Relaxed surfaces of MoNb2Au2 (I4/mmm)

Miller indices refer to the conventional cell with roughly a = 3.4 Å, c = 15.2 Å. A slab's termination, or an adsorbate's site, needn't be the most stable one. Unless it was free, the lattice is the bulk crystal's, which may come from another functional.

A (001) slab (4 Au, 2 Mo and 4 Nb atoms), relaxed in RPBE:
10
Lattice="3.3732 0 0 0 3.3732 0 0 0 28.7081" pbc="T T F"
Au 0 0 7.347
Nb 1.687 1.687 8.979
Mo 0 0 10.469
Nb 1.687 1.687 11.976
Au 0 0 13.547
Au 1.687 1.687 15.161
Nb 0 0 16.732
Mo 1.687 1.687 18.239
Nb 0 0 19.729
Au 1.687 1.687 21.362

A (001) slab with H added as an adsorbate (16 Au, 1 H, 8 Mo and 16 Nb atoms), relaxed in RPBE with the first 20 atoms held:
41
Lattice="6.7464 0 0 0 6.7464 0 0 0 28.7081" pbc="T T F"
Au 0 0 6.097
Au 3.373 0 6.097
Au 0 3.373 6.097
Au 3.373 3.373 6.097
Nb 1.687 1.687 7.729
Nb 5.06 1.687 7.729
Nb 1.687 5.06 7.729
Nb 5.06 5.06 7.729
Mo 0 0 9.219
Mo 3.373 0 9.219
Mo 0 3.373 9.219
Mo 3.373 3.373 9.219
Nb 1.687 1.687 10.726
Nb 5.06 1.687 10.726
Nb 1.687 5.06 10.726
Nb 5.06 5.06 10.726
Au 0 0 12.297
Au 3.373 0 12.297
Au 0 3.373 12.297
Au 3.373 3.373 12.297
Au 1.676 1.687 13.928
Au 5.071 1.687 13.928
Au 1.683 5.06 13.893
Au 5.064 5.06 13.893
Nb 0 3.411 15.51
Nb 3.373 3.4 15.47
Nb 0 6.708 15.509
Nb 3.373 6.72 15.47
Mo 1.695 1.686 16.976
Mo 5.051 1.686 16.976
Mo 1.687 5.06 16.986
Mo 5.059 5.06 16.986
Nb 0 0.211 18.541
Nb 0 3.162 18.541
Nb 3.373 3.4 18.459
Nb 3.373 6.72 18.459
Au 1.558 5.06 20.021
Au 5.188 5.06 20.021
H 0 1.686 20.095
Au 1.976 1.687 20.271
Au 4.771 1.687 20.271

A (001) slab with H added as an adsorbate (16 Au, 1 H, 8 Mo and 16 Nb atoms), relaxed in RPBE with the first 20 atoms held:
41
Lattice="6.7464 0 0 0 6.7464 0 0 0 28.7081" pbc="T T F"
Au 0 0 6.097
Au 3.373 0 6.097
Au 0 3.373 6.097
Au 3.373 3.373 6.097
Nb 1.687 1.687 7.729
Nb 5.06 1.687 7.729
Nb 1.687 5.06 7.729
Nb 5.06 5.06 7.729
Mo 0 0 9.219
Mo 3.373 0 9.219
Mo 0 3.373 9.219
Mo 3.373 3.373 9.219
Nb 1.687 1.687 10.726
Nb 5.06 1.687 10.726
Nb 1.687 5.06 10.726
Nb 5.06 5.06 10.726
Au 0 0 12.297
Au 3.373 0 12.297
Au 0 3.373 12.297
Au 3.373 3.373 12.297
Au 1.683 1.68 13.898
Au 5.064 1.683 13.916
Au 1.683 5.067 13.898
Au 5.064 5.063 13.916
Nb 0.021 0 15.497
Nb 3.359 0 15.491
Nb 0.019 3.373 15.485
Nb 3.346 3.373 15.455
Mo 1.685 1.687 16.998
Mo 5.064 1.68 16.966
Mo 1.685 5.06 16.998
Mo 5.064 5.067 16.966
Nb 3.479 0 18.463
Nb 3.43 3.373 18.462
Nb 6.658 3.373 18.462
Nb 6.662 0 18.574
Au 1.699 1.767 20.024
Au 1.699 4.979 20.024
Au 4.975 1.74 20.22
Au 4.975 5.007 20.22
H 1.018 0 20.46

A (001) slab with H added as an adsorbate (16 Au, 1 H, 8 Mo and 16 Nb atoms), relaxed in RPBE with the first 20 atoms held:
41
Lattice="6.7464 0 0 0 6.7464 0 0 0 28.7081" pbc="T T F"
Au 0 0 6.097
Au 3.373 0 6.097
Au 0 3.373 6.097
Au 3.373 3.373 6.097
Nb 1.687 1.687 7.729
Nb 5.06 1.687 7.729
Nb 1.687 5.06 7.729
Nb 5.06 5.06 7.729
Mo 0 0 9.219
Mo 3.373 0 9.219
Mo 0 3.373 9.219
Mo 3.373 3.373 9.219
Nb 1.687 1.687 10.726
Nb 5.06 1.687 10.726
Nb 1.687 5.06 10.726
Nb 5.06 5.06 10.726
Au 0 0 12.297
Au 3.373 0 12.297
Au 0 3.373 12.297
Au 3.373 3.373 12.297
Au 1.686 1.686 13.906
Au 5.061 1.686 13.906
Au 1.686 5.061 13.906
Au 5.061 5.061 13.906
Nb 0 0 15.467
Nb 3.373 0 15.493
Nb 0 3.373 15.493
Nb 3.373 3.373 15.459
Mo 1.682 1.682 16.988
Mo 5.065 1.682 16.988
Mo 1.682 5.065 16.988
Mo 5.065 5.065 16.988
Nb 3.373 0 18.442
Nb 0 3.373 18.442
Nb 3.373 3.373 18.493
Nb 0 0 18.564
Au 1.74 1.74 20.097
Au 5.006 1.74 20.097
Au 1.74 5.006 20.097
Au 5.006 5.006 20.097
H 0 0 20.537

A (001) slab with Cl added as an adsorbate (16 Au, 1 Cl, 8 Mo and 16 Nb atoms), relaxed in RPBE with the first 20 atoms held:
41
Lattice="6.7464 0 0 0 6.7464 0 0 0 28.7081" pbc="T T F"
Au 0 0 6.097
Au 3.373 0 6.097
Au 0 3.373 6.097
Au 3.373 3.373 6.097
Nb 1.687 1.687 7.729
Nb 5.06 1.687 7.729
Nb 1.687 5.06 7.729
Nb 5.06 5.06 7.729
Mo 0 0 9.219
Mo 3.373 0 9.219
Mo 0 3.373 9.219
Mo 3.373 3.373 9.219
Nb 1.687 1.687 10.726
Nb 5.06 1.687 10.726
Nb 1.687 5.06 10.726
Nb 5.06 5.06 10.726
Au 0 0 12.297
Au 3.373 0 12.297
Au 0 3.373 12.297
Au 3.373 3.373 12.297
Au 1.684 1.684 13.906
Au 5.063 1.684 13.906
Au 1.684 5.063 13.906
Au 5.063 5.063 13.906
Nb 3.373 3.373 15.441
Nb 0 0 15.487
Nb 3.373 0 15.491
Nb 0 3.373 15.491
Mo 1.671 1.671 16.99
Mo 5.075 1.671 16.99
Mo 1.671 5.075 16.99
Mo 5.075 5.075 16.99
Nb 3.373 0 18.43
Nb 0 3.373 18.43
Nb 3.373 3.373 18.443
Nb 0 0 18.577
Au 1.829 1.829 20.093
Au 4.918 1.829 20.093
Au 1.829 4.918 20.093
Au 4.918 4.918 20.093
Cl 0 0 21.396

A (001) slab with Cl added as an adsorbate (16 Au, 1 Cl, 8 Mo and 16 Nb atoms), relaxed in RPBE with the first 20 atoms held:
41
Lattice="6.7464 0 0 0 6.7464 0 0 0 28.7081" pbc="T T F"
Au 0 0 6.097
Au 3.373 0 6.097
Au 0 3.373 6.097
Au 3.373 3.373 6.097
Nb 1.687 1.687 7.729
Nb 5.06 1.687 7.729
Nb 1.687 5.06 7.729
Nb 5.06 5.06 7.729
Mo 0 0 9.219
Mo 3.373 0 9.219
Mo 0 3.373 9.219
Mo 3.373 3.373 9.219
Nb 1.687 1.687 10.726
Nb 5.06 1.687 10.726
Nb 1.687 5.06 10.726
Nb 5.06 5.06 10.726
Au 0 0 12.297
Au 3.373 0 12.297
Au 0 3.373 12.297
Au 3.373 3.373 12.297
Au 1.687 1.678 13.894
Au 5.06 1.684 13.921
Au 1.687 5.068 13.894
Au 5.06 5.062 13.921
Nb 0.028 0 15.499
Nb 3.345 0 15.499
Nb 0.036 3.373 15.469
Nb 3.337 3.373 15.469
Mo 1.687 1.696 17.011
Mo 5.06 1.683 16.956
Mo 1.687 5.05 17.011
Mo 5.06 5.064 16.956
Nb 3.566 0 18.497
Nb 6.554 0 18.497
Nb 3.41 3.373 18.46
Nb 6.71 3.373 18.46
Au 1.687 1.691 20.023
Au 1.687 5.055 20.023
Au 5.06 1.816 20.261
Au 5.06 4.93 20.261
Cl 1.687 0 21.971
